Relaxed structures from a DFT study of a C dangling bond (backed by three Si, a C adatom on the hollow site) near the interface of SiO2 on the polar faces of 4H-SiC (model 4)

They can include metastable forms and reference structures, such as a clean host or a free molecule. Learned potentials proposed many of the starting structures, and made any amorphous part.

A periodic cell (C92H7O62Si118, charge -1), relaxed in r2SCAN:
279
Lattice="11.0972 0 0 -0.4268 11.089 0 -0.2095 -0.4619 25.8273" pbc="T T T"
C 8.883 4.117 0.643
C 10.212 9.211 0.55
C 1.645 0.39 0.71
C 9.737 1.119 0.717
C 6.71 1.913 0.685
C 0.762 3.326 0.708
C 7.176 9.96 0.685
C 4.18 10.661 0.741
C 3.768 2.57 0.829
C 5.92 4.712 0.811
C 2.946 5.529 0.775
C -0.044 6.276 0.758
C 8.045 7.028 0.789
C 5.071 7.732 0.825
C 2.183 8.556 0.764
Si 6.315 0.148 1.259
Si 0.351 1.605 1.345
Si 8.45 2.368 1.298
Si 10.593 4.566 1.341
Si 1.68 6.783 1.305
Si 9.769 7.517 1.308
Si 0.804 9.743 1.31
Si 8.92 10.455 1.26
Si 3.349 0.837 1.378
Si 2.479 3.813 1.356
Si 7.627 5.3 1.374
Si 4.644 6.003 1.364
Si 6.771 8.235 1.384
Si 5.445 3.052 1.518
Si 3.841 8.967 1.516
C 6.351 0.124 3.196
C 0.365 1.595 3.233
C 8.472 2.345 3.211
C 10.604 4.554 3.234
C 1.664 6.786 3.218
C 9.766 7.521 3.216
C 0.796 9.721 3.213
C 8.914 10.457 3.183
C 3.356 0.842 3.265
C 5.479 3.055 3.349
C 2.491 3.809 3.254
C 7.626 5.29 3.262
C 4.657 6.013 3.264
C 6.777 8.252 3.266
C 3.811 8.982 3.347
Si 9.752 1.1 3.844
Si 1.643 0.358 3.87
Si 6.782 1.829 3.889
Si 3.761 2.569 3.914
Si 0.784 3.321 3.872
Si 8.905 4.058 3.876
Si 5.927 4.795 3.914
Si 2.933 5.538 3.868
Si -0.051 6.287 3.851
Si 8.064 7.021 3.877
Si 5.087 7.739 3.918
Si 2.077 8.494 3.886
Si 10.186 9.235 3.853
Si 7.204 9.982 3.852
Si 4.23 10.722 3.899
C 9.754 1.098 5.742
C -0.056 6.279 5.741
C 10.185 9.238 5.743
C 7.203 9.98 5.748
C 1.647 0.36 5.755
C 6.782 1.832 5.774
C 3.777 2.572 5.783
C 0.788 3.316 5.754
C 8.908 4.051 5.761
C 5.928 4.795 5.784
C 2.932 5.538 5.752
C 8.058 7.016 5.761
C 5.076 7.75 5.787
C 2.073 8.497 5.764
C 4.225 10.719 5.777
Si 8.058 0.605 6.41
Si 5.073 1.346 6.419
Si 2.067 2.089 6.401
Si 10.183 2.819 6.402
Si 7.207 3.558 6.415
Si 4.212 4.303 6.396
Si 1.221 5.043 6.382
Si 9.336 5.779 6.391
Si 6.35 6.519 6.415
Si 3.359 7.262 6.399
Si 0.365 8.004 6.394
Si 8.479 8.745 6.391
Si 5.502 9.483 6.413
Si 2.509 10.223 6.4
Si 10.608 10.961 6.39
C -0.058 -0.122 8.28
C 8.056 0.605 8.304
C 5.075 1.341 8.308
C 2.073 2.097 8.282
C 10.185 2.816 8.302
C 7.209 3.558 8.307
C 4.217 4.297 8.27
C 1.223 5.041 8.262
C 9.331 5.776 8.278
C 6.338 6.518 8.293
C 3.358 7.26 8.281
C 0.365 8.005 8.283
C 8.476 8.744 8.281
C 5.501 9.482 8.308
C 2.511 10.224 8.286
Si 1.655 0.374 8.907
Si 3.787 2.576 8.905
Si 0.793 3.329 8.926
Si 8.919 4.055 8.943
Si 5.917 4.787 8.918
Si 2.935 5.524 8.89
Si -0.056 6.267 8.9
Si 8.044 7.011 8.902
Si 5.06 7.757 8.93
Si 2.081 8.495 8.912
Si 10.182 9.247 8.913
Si 7.21 9.974 8.949
Si 9.756 1.091 8.951
Si 6.781 1.837 8.95
Si 4.215 10.704 8.95
C 2.939 5.509 10.749
C 1.662 0.385 10.771
C 6.782 1.838 10.842
C 3.793 2.57 10.771
C 0.793 3.336 10.815
C 8.924 4.059 10.84
C 5.911 4.78 10.794
C -0.051 6.267 10.765
C 8.037 7.009 10.763
C 5.055 7.759 10.816
C 2.08 8.49 10.782
C 10.187 9.251 10.785
C 7.211 9.976 10.845
C 4.213 10.698 10.85
C 9.75 1.086 10.851
Si 3.367 0.873 11.444
Si 0.369 1.603 11.426
Si 2.525 3.783 11.423
Si 7.614 5.282 11.422
Si 4.626 6.022 11.405
Si 1.667 6.744 11.378
Si 9.762 7.509 11.353
Si 6.773 8.247 11.44
Si 0.811 9.747 11.396
Si 6.353 0.113 11.492
Si 8.488 2.34 11.501
Si 5.471 3.054 11.451
Si 10.629 4.582 11.514
Si 3.757 8.968 11.508
Si 8.918 10.438 11.546
C 1.723 6.663 13.205
C 9.728 7.497 13.159
C 0.861 9.824 13.229
C 0.354 1.615 13.279
C 2.641 3.657 13.32
C 7.572 5.264 13.298
C 4.614 6.021 13.272
C 6.773 8.241 13.324
C 6.35 0.118 13.389
C 3.409 1.027 13.357
C 8.468 2.355 13.421
C 5.32 3.008 13.366
C 10.655 4.606 13.493
C 3.736 8.968 13.464
C 8.924 10.409 13.551
C 3.783 2.567 13.787
Si 8.091 7.011 13.821
Si 1.676 0.425 13.882
Si 5.826 4.77 13.898
Si 2.944 5.449 13.877
Si 5.082 7.709 13.937
Si 9.784 1.095 14.01
Si 6.737 1.856 14.011
Si 0.855 3.295 13.964
Si 8.88 4.114 14.022
Si 0.023 6.522 13.971
Si 1.848 8.398 13.995
Si 10.398 9.053 14.008
Si 4.187 10.74 13.977
Si 7.148 9.934 14.065
H 3.766 2.584 14.88
C 0.388 7.98 15.107
O 8.363 6.978 15.44
O 1.526 0.492 15.531
O 5.671 4.889 15.53
O 2.848 5.395 15.512
O 10.06 1.213 15.646
O 6.92 1.924 15.646
O 0.87 3.048 15.614
O 8.614 4.349 15.649
O 5.362 7.495 15.556
O 4.248 10.678 15.625
O 6.763 9.858 15.697
Si 0.473 1.56 16.177
Si 8.449 5.748 16.488
Si 5.616 6.197 16.511
Si 5.448 10.209 16.613
Si 2.899 5.503 17.114
Si 6.712 1.848 17.24
O 7.04 5.999 17.319
O 9.774 5.76 17.397
O 1.465 6.125 17.539
O 4.315 6.253 17.485
O 6.251 0.353 17.584
O 5.505 2.858 17.591
O 0.571 1.491 17.77
O 4.87 9.192 17.766
O 3.177 4.115 17.916
O 8.001 2.039 18.224
Si -0.019 6.263 18.184
O -0.372 7.796 18.579
Si 4.456 3.447 18.659
Si 0.234 0.905 19.228
O 10.481 10.418 19.154
Si 4.566 9.639 19.305
O 3.915 -0.246 19.435
O 3.752 2.309 19.523
O 0.048 5.289 19.519
Si -0.029 8.981 19.607
O 5.388 4.329 19.681
O 10.116 1.813 19.819
Si 8.495 1.986 19.781
O 1.573 9.036 19.763
O 5.929 10.04 20.023
O 1.579 0.963 20.135
Si 3.197 0.98 20.193
O 2.262 6.491 20.24
O 4.02 8.396 20.2
O 7.914 3.388 20.401
Si 2.519 8.047 20.621
O 7.969 0.769 20.737
Si 1.075 5.483 20.727
Si 6.431 3.899 20.855
O 8.222 9.261 20.929
O 10.57 8.528 21.09
Si 7.058 10.358 21.086
O 1.789 4.175 21.384
O 5.796 2.609 21.596
O 8.584 6.751 21.729
O 3.649 1.066 21.763
Si 9.15 8.269 21.789
O 6.538 5.147 21.879
O 0.385 6.198 22.014
O 2.138 8.232 22.206
Si 4.561 2.163 22.514
O 6.558 10.088 22.612
Si 7.494 6.109 22.747
O 3.761 3.508 22.939
Si 2.424 4.381 22.879
Si 1.38 7.035 23.014
O 2.602 5.96 23.288
O 6.641 7.383 23.375
O 9.181 8.577 23.399
Si 6.253 8.952 23.733
O 5.193 1.55 23.886
O 8.24 5.174 23.888
O 7.647 2.549 24.046
O 4.645 9.033 23.951
O 2.971 -0.348 24.144
O 1.011 1.439 24.109
O 10.114 3.237 24.093
O 1.451 3.942 24.071
O -0.024 10.07 24.076
O 0.326 7.475 24.167
Si 10.369 8.686 24.509
Si 8.649 3.728 24.577
Si 1.476 0.006 24.682
Si 0.473 2.848 24.689
Si 6.265 2.276 24.86
Si 3.469 9.622 24.877
O 7.044 9.465 25.056
O 5.739 3.838 25.218
O 2.455 8.326 25.201
H 9.534 0.666 25.445
H 2.773 5.076 25.511
H -0.256 5.798 25.491
H 7.796 6.566 25.525
H 3.624 2.12 25.562
H 4.803 7.276 25.56

A periodic cell (C92H7O62Si118, charge +1), relaxed in r2SCAN:
279
Lattice="11.0972 0 0 -0.4268 11.089 0 -0.2095 -0.4619 25.8273" pbc="T T T"
C 8.884 4.118 0.642
C 10.212 9.212 0.551
C 1.645 0.391 0.709
C 9.738 1.12 0.717
C 6.713 1.915 0.687
C 0.762 3.327 0.708
C 7.176 9.962 0.679
C 4.18 10.663 0.741
C 3.769 2.572 0.829
C 5.921 4.713 0.81
C 2.947 5.531 0.777
C -0.043 6.276 0.76
C 8.046 7.029 0.789
C 5.071 7.733 0.825
C 2.182 8.558 0.763
Si 6.316 0.149 1.251
Si 0.352 1.606 1.339
Si 8.451 2.37 1.293
Si 10.594 4.566 1.336
Si 1.68 6.785 1.3
Si 9.77 7.518 1.304
Si 0.804 9.744 1.305
Si 8.92 10.456 1.252
Si 3.349 0.838 1.372
Si 2.479 3.814 1.351
Si 7.628 5.301 1.369
Si 4.645 6.003 1.359
Si 6.771 8.236 1.376
Si 5.446 3.053 1.514
Si 3.842 8.968 1.51
C 6.352 0.125 3.196
C 0.366 1.596 3.233
C 8.473 2.346 3.211
C 10.605 4.554 3.236
C 1.665 6.787 3.22
C 9.767 7.521 3.217
C 0.797 9.722 3.214
C 8.914 10.458 3.182
C 3.357 0.844 3.266
C 2.492 3.81 3.255
C 7.627 5.291 3.263
C 4.658 6.014 3.265
C 6.778 8.254 3.265
C 3.812 8.983 3.348
C 5.479 3.057 3.351
Si 9.753 1.101 3.834
Si -0.051 6.288 3.842
Si 10.186 9.236 3.843
Si 7.205 9.983 3.841
Si 1.644 0.359 3.86
Si 6.783 1.83 3.88
Si 3.761 2.571 3.906
Si 0.785 3.321 3.864
Si 8.906 4.059 3.868
Si 5.927 4.796 3.907
Si 2.934 5.539 3.86
Si 8.064 7.022 3.867
Si 5.088 7.739 3.909
Si 2.078 8.495 3.877
Si 4.231 10.723 3.889
C 9.755 1.099 5.742
C -0.055 6.28 5.743
C 10.186 9.239 5.745
C 7.204 9.981 5.748
C 1.648 0.361 5.756
C 6.783 1.834 5.774
C 3.777 2.574 5.787
C 0.789 3.316 5.757
C 8.908 4.053 5.763
C 5.928 4.796 5.788
C 2.933 5.539 5.754
C 8.059 7.016 5.763
C 5.078 7.75 5.789
C 2.075 8.498 5.766
C 4.226 10.721 5.777
Si 8.058 0.606 6.398
Si 5.074 1.348 6.408
Si 2.068 2.088 6.392
Si 10.184 2.82 6.39
Si 7.208 3.559 6.404
Si 4.212 4.305 6.389
Si 1.223 5.043 6.37
Si 9.337 5.779 6.379
Si 6.353 6.52 6.406
Si 3.361 7.262 6.387
Si 0.366 8.005 6.379
Si 8.48 8.746 6.378
Si 5.503 9.484 6.399
Si 2.511 10.226 6.386
Si 10.61 10.963 6.377
C -0.057 -0.12 8.281
C 8.056 0.607 8.304
C 5.076 1.345 8.309
C 2.074 2.094 8.288
C 10.186 2.818 8.302
C 7.208 3.56 8.308
C 4.216 4.3 8.278
C 1.225 5.04 8.265
C 9.332 5.777 8.28
C 6.343 6.519 8.3
C 3.361 7.26 8.284
C 0.367 8.005 8.284
C 8.477 8.745 8.283
C 5.501 9.484 8.307
C 2.513 10.226 8.287
Si 1.657 0.371 8.895
Si 9.755 1.094 8.932
Si 6.781 1.839 8.938
Si 3.789 2.577 8.898
Si 0.794 3.326 8.911
Si 8.916 4.055 8.927
Si 5.919 4.788 8.91
Si 2.934 5.526 8.881
Si -0.055 6.265 8.877
Si 8.05 7.013 8.891
Si 5.065 7.758 8.915
Si 2.085 8.497 8.886
Si 10.182 9.249 8.888
Si 7.209 9.977 8.93
Si 4.218 10.71 8.932
C 1.663 0.38 10.785
C 9.749 1.091 10.849
C 6.781 1.841 10.842
C 3.792 2.571 10.775
C 0.795 3.331 10.816
C 8.92 4.059 10.84
C 5.911 4.783 10.799
C 2.938 5.511 10.764
C -0.049 6.263 10.764
C 8.045 7.011 10.778
C 5.063 7.759 10.817
C 2.087 8.492 10.778
C 10.187 9.254 10.782
C 7.209 9.978 10.842
C 4.216 10.704 10.848
Si 1.664 6.752 11.345
Si 9.774 7.511 11.324
Si 3.371 0.877 11.441
Si 0.367 1.6 11.418
Si 5.471 3.056 11.448
Si 2.525 3.78 11.42
Si 7.612 5.282 11.42
Si 4.63 6.023 11.401
Si 6.78 8.252 11.435
Si 0.81 9.738 11.361
Si 6.355 0.121 11.483
Si 8.482 2.341 11.491
Si 10.625 4.564 11.473
Si 3.777 8.976 11.466
Si 8.908 10.452 11.501
C 1.704 6.696 13.216
C 9.763 7.506 13.169
C 0.848 9.783 13.239
C 0.355 1.6 13.278
C 2.638 3.663 13.326
C 7.573 5.272 13.306
C 4.608 6.027 13.274
C 6.79 8.244 13.329
C 6.353 0.124 13.386
C 3.405 1.026 13.364
C 8.465 2.355 13.419
C 5.316 3.01 13.369
C 10.649 4.573 13.489
C 3.77 8.98 13.452
C 8.904 10.43 13.547
C 3.784 2.574 13.797
Si 8.09 7.006 13.842
Si 1.677 0.431 13.901
Si 5.819 4.768 13.91
Si 2.956 5.444 13.899
Si -0.01 6.386 13.884
Si 5.11 7.696 13.943
Si 1.994 8.437 13.894
Si 10.291 9.154 13.913
Si 9.78 1.121 14.018
Si 6.732 1.862 14.025
Si 0.874 3.269 13.974
Si 8.854 4.101 14.033
Si 4.201 10.768 13.987
Si 7.123 9.939 14.081
H 3.768 2.589 14.89
C 0.387 7.981 15.018
O 8.447 6.978 15.443
O 1.492 0.447 15.541
O 5.654 4.893 15.536
O 2.823 5.434 15.52
O 10.054 1.215 15.648
O 6.917 1.93 15.649
O 0.885 3.02 15.614
O 5.38 7.493 15.554
O 4.24 10.671 15.623
O 8.611 4.347 15.653
O 6.75 9.862 15.702
Si 0.465 1.546 16.205
Si 8.463 5.742 16.506
Si 5.611 6.197 16.525
Si 5.435 10.216 16.637
Si 2.889 5.517 17.137
Si 6.698 1.865 17.253
O 7.049 6.015 17.303
O 9.801 5.749 17.387
O 1.438 6.16 17.499
O 4.305 6.274 17.482
O 6.236 0.367 17.584
O 5.48 2.871 17.571
O 0.567 1.479 17.785
O 4.849 9.193 17.765
O 3.162 4.131 17.922
O 7.992 2.056 18.219
Si -0.021 6.249 18.23
O -0.37 7.801 18.544
Si 4.441 3.442 18.669
O 10.478 10.404 19.144
Si 0.225 0.892 19.253
Si 4.568 9.624 19.324
O 3.927 -0.256 19.462
O 3.725 2.292 19.495
O 0.057 5.268 19.534
Si -0.031 8.972 19.611
O 5.377 4.323 19.676
O 1.572 9.021 19.747
O 10.101 1.803 19.818
Si 8.48 1.99 19.787
O 5.959 9.991 19.998
O 1.573 0.942 20.146
Si 3.193 0.971 20.208
O 2.247 6.483 20.221
O 4.016 8.373 20.197
O 7.906 3.398 20.393
Si 2.513 8.036 20.623
O 7.934 0.773 20.72
Si 1.085 5.467 20.753
Si 6.422 3.9 20.861
O 8.258 9.293 20.936
O 10.57 8.483 21.074
Si 7.06 10.352 21.083
O 1.813 4.165 21.393
O 5.79 2.6 21.581
O 8.561 6.755 21.715
O 3.641 1.078 21.77
Si 9.148 8.263 21.792
O 6.524 5.148 21.879
O 0.39 6.182 22.028
O 2.128 8.224 22.201
Si 4.568 2.164 22.523
O 6.546 10.079 22.6
Si 7.482 6.111 22.747
Si 2.443 4.379 22.895
O 3.784 3.515 22.953
Si 1.384 7.029 23.028
O 2.612 5.96 23.293
O 6.634 7.383 23.378
O 9.187 8.564 23.399
Si 6.246 8.951 23.732
O 5.204 1.543 23.886
O 8.235 5.177 23.884
O 4.64 9.034 23.95
O 7.653 2.55 24.045
O 2.97 -0.343 24.143
O 0.999 1.436 24.107
O 10.12 3.255 24.09
O 1.468 3.937 24.08
O -0.021 10.063 24.073
O 0.328 7.468 24.176
Si 10.372 8.682 24.51
Si 8.651 3.734 24.572
Si 1.473 0.007 24.677
Si 0.473 2.85 24.686
Si 6.273 2.277 24.859
Si 3.466 9.626 24.874
O 7.042 9.47 25.051
O 5.742 3.837 25.22
O 2.454 8.328 25.202
H 9.535 0.669 25.444
H 2.774 5.078 25.513
H -0.255 5.798 25.492
H 7.799 6.565 25.525
H 3.626 2.121 25.563
H 4.802 7.278 25.559

A periodic cell (C92H7O62Si118, net moment 1 μB), relaxed in r2SCAN:
279
Lattice="11.0972 0 0 -0.4268 11.089 0 -0.2095 -0.4619 25.8273" pbc="T T T"
C 8.884 4.118 0.641
C 10.212 9.212 0.55
C 1.645 0.39 0.708
C 9.738 1.12 0.716
C 6.712 1.915 0.685
C 0.762 3.327 0.707
C 7.176 9.961 0.681
C 4.18 10.662 0.74
C 3.769 2.571 0.827
C 5.921 4.713 0.809
C 2.947 5.531 0.775
C -0.043 6.276 0.758
C 8.046 7.029 0.787
C 5.071 7.733 0.823
C 2.183 8.557 0.762
Si 6.315 0.149 1.254
Si 0.351 1.605 1.341
Si 8.451 2.369 1.294
Si 10.594 4.566 1.338
Si 1.68 6.785 1.302
Si 9.77 7.518 1.305
Si 0.804 9.744 1.306
Si 8.92 10.456 1.255
Si 3.349 0.838 1.374
Si 2.479 3.814 1.353
Si 7.628 5.301 1.37
Si 4.645 6.003 1.361
Si 6.771 8.236 1.379
Si 5.445 3.053 1.514
Si 3.842 8.968 1.512
C 6.351 0.125 3.194
C 0.366 1.596 3.232
C 8.473 2.346 3.21
C 10.604 4.555 3.234
C 1.664 6.787 3.218
C 9.767 7.521 3.215
C 0.797 9.722 3.212
C 8.914 10.458 3.181
C 3.356 0.843 3.264
C 5.479 3.057 3.348
C 2.492 3.81 3.253
C 7.627 5.291 3.261
C 4.657 6.015 3.263
C 6.778 8.254 3.264
C 3.812 8.983 3.346
Si 9.752 1.101 3.838
Si -0.051 6.288 3.845
Si 10.186 9.236 3.847
Si 7.205 9.983 3.845
Si 1.644 0.359 3.864
Si 6.782 1.83 3.883
Si 3.761 2.57 3.909
Si 0.785 3.322 3.867
Si 8.906 4.059 3.871
Si 5.927 4.796 3.909
Si 2.934 5.539 3.863
Si 8.064 7.022 3.871
Si 5.088 7.74 3.913
Si 2.077 8.495 3.881
Si 4.231 10.723 3.893
C 9.754 1.1 5.74
C -0.055 6.28 5.741
C 10.186 9.239 5.742
C 7.203 9.981 5.747
C 1.648 0.361 5.754
C 6.783 1.834 5.773
C 3.777 2.574 5.783
C 0.788 3.317 5.754
C 8.908 4.053 5.76
C 5.928 4.796 5.784
C 2.932 5.54 5.751
C 8.058 7.017 5.761
C 5.077 7.751 5.786
C 2.074 8.498 5.764
C 4.225 10.72 5.775
Si 8.058 0.606 6.403
Si 5.073 1.348 6.412
Si 2.068 2.09 6.395
Si 10.184 2.82 6.395
Si 7.208 3.56 6.408
Si 4.212 4.304 6.391
Si 1.222 5.044 6.375
Si 9.336 5.78 6.385
Si 6.351 6.52 6.409
Si 3.36 7.263 6.392
Si 0.366 8.005 6.385
Si 8.48 8.746 6.383
Si 5.503 9.484 6.405
Si 2.51 10.225 6.392
Si 10.609 10.963 6.383
C -0.058 -0.12 8.279
C 8.056 0.607 8.303
C 5.075 1.343 8.307
C 2.073 2.097 8.283
C 10.185 2.818 8.301
C 7.209 3.56 8.306
C 4.217 4.299 8.272
C 1.223 5.042 8.262
C 9.332 5.777 8.278
C 6.34 6.519 8.294
C 3.36 7.261 8.281
C 0.366 8.006 8.282
C 8.476 8.745 8.28
C 5.501 9.484 8.306
C 2.512 10.226 8.285
Si 1.656 0.374 8.899
Si 9.755 1.093 8.94
Si 6.781 1.839 8.942
Si 3.788 2.578 8.899
Si 0.794 3.329 8.917
Si 8.918 4.056 8.934
Si 5.918 4.788 8.912
Si 2.935 5.525 8.884
Si -0.055 6.267 8.889
Si 8.046 7.013 8.895
Si 5.062 7.759 8.921
Si 2.083 8.497 8.898
Si 10.182 9.248 8.9
Si 7.21 9.976 8.938
Si 4.216 10.707 8.94
C 1.663 0.384 10.773
C 9.749 1.089 10.849
C 6.781 1.84 10.841
C 3.792 2.571 10.771
C 0.794 3.335 10.814
C 8.922 4.06 10.839
C 5.911 4.782 10.795
C 2.939 5.511 10.753
C -0.05 6.266 10.764
C 8.04 7.011 10.767
C 5.059 7.76 10.816
C 2.083 8.492 10.779
C 10.187 9.253 10.782
C 7.21 9.978 10.842
C 4.215 10.701 10.848
Si 9.765 7.51 11.339
Si 3.368 0.876 11.44
Si 0.369 1.602 11.419
Si 5.471 3.056 11.447
Si 2.525 3.783 11.418
Si 7.613 5.284 11.419
Si 4.628 6.023 11.4
Si 1.668 6.747 11.361
Si 6.777 8.249 11.435
Si 0.811 9.747 11.377
Si 6.354 0.117 11.485
Si 8.485 2.341 11.494
Si 10.627 4.575 11.492
Si 3.765 8.972 11.485
Si 8.914 10.445 11.521
C 1.708 6.687 13.207
C 9.753 7.504 13.161
C 0.853 9.797 13.228
C 0.355 1.607 13.277
C 2.639 3.663 13.32
C 7.574 5.27 13.301
C 4.61 6.025 13.271
C 6.783 8.243 13.326
C 6.351 0.12 13.386
C 3.406 1.027 13.358
C 8.467 2.355 13.418
C 5.317 3.01 13.366
C 10.653 4.594 13.495
C 3.748 8.973 13.461
C 8.918 10.417 13.552
C 3.782 2.573 13.789
Si 8.097 7.01 13.829
Si 1.674 0.422 13.886
Si 5.821 4.77 13.901
Si 2.945 5.453 13.883
Si 0.004 6.448 13.929
Si 5.097 7.702 13.938
Si 1.929 8.422 13.942
Si 9.783 1.109 14.013
Si 6.734 1.859 14.015
Si 0.866 3.281 13.967
Si 8.866 4.108 14.027
Si 10.338 9.111 13.958
Si 4.193 10.755 13.981
Si 7.136 9.936 14.072
H 3.765 2.588 14.883
C 0.388 7.986 15.101
O 8.412 6.978 15.441
O 1.505 0.46 15.532
O 5.66 4.891 15.531
O 2.83 5.423 15.512
O 10.057 1.216 15.645
O 6.918 1.924 15.645
O 0.884 3.03 15.613
O 5.371 7.494 15.553
O 4.244 10.677 15.623
O 8.61 4.347 15.65
O 6.756 9.859 15.699
Si 0.471 1.55 16.188
Si 8.455 5.744 16.495
Si 5.611 6.197 16.516
Si 5.441 10.212 16.624
Si 2.892 5.508 17.122
Si 6.705 1.855 17.244
O 7.043 6.008 17.308
O 9.788 5.752 17.39
O 1.447 6.138 17.517
O 4.307 6.263 17.481
O 6.245 0.358 17.585
O 5.491 2.861 17.578
O 0.571 1.48 17.775
O 4.856 9.192 17.763
O 3.169 4.121 17.914
O 7.997 2.048 18.218
Si -0.022 6.248 18.213
O -0.369 7.794 18.559
Si 4.447 3.442 18.661
O 10.48 10.406 19.145
Si 0.23 0.895 19.238
Si 4.568 9.628 19.313
O 3.924 -0.252 19.451
O 3.735 2.3 19.506
O 0.05 5.273 19.531
Si -0.03 8.973 19.608
O 5.382 4.324 19.675
O 10.107 1.803 19.815
Si 8.487 1.987 19.78
O 1.573 9.026 19.752
O 5.948 10.005 20.008
O 1.575 0.948 20.139
Si 3.195 0.974 20.2
O 2.251 6.485 20.229
O 4.018 8.38 20.195
O 7.91 3.392 20.394
Si 2.516 8.039 20.621
O 7.946 0.771 20.723
Si 1.08 5.472 20.744
Si 6.426 3.898 20.855
O 8.246 9.281 20.933
O 10.572 8.499 21.08
Si 7.06 10.353 21.082
O 1.803 4.168 21.39
O 5.793 2.603 21.586
O 8.571 6.754 21.719
O 3.645 1.073 21.766
Si 9.15 8.265 21.79
O 6.53 5.147 21.875
O 0.388 6.188 22.024
O 2.133 8.226 22.202
Si 4.566 2.163 22.518
O 6.552 10.082 22.604
Si 7.487 6.109 22.745
O 3.775 3.512 22.946
Si 2.436 4.379 22.889
Si 1.383 7.031 23.022
O 2.609 5.96 23.291
O 6.636 7.383 23.374
O 9.185 8.568 23.398
Si 6.249 8.951 23.731
O 5.201 1.545 23.884
O 8.236 5.175 23.884
O 4.642 9.034 23.948
O 7.651 2.549 24.044
O 2.97 -0.346 24.142
O 1.004 1.438 24.107
O 10.118 3.248 24.09
O 1.462 3.939 24.077
O -0.023 10.066 24.073
O 0.329 7.472 24.172
Si 10.371 8.684 24.509
Si 8.651 3.731 24.573
Si 1.474 0.007 24.678
Si 0.473 2.849 24.687
Si 6.27 2.276 24.858
Si 3.467 9.625 24.874
O 7.042 9.467 25.052
O 5.741 3.837 25.217
O 2.455 8.327 25.199
H 9.535 0.668 25.443
H 2.774 5.078 25.511
H -0.256 5.798 25.491
H 7.797 6.567 25.524
H 3.625 2.121 25.561
H 4.803 7.278 25.558
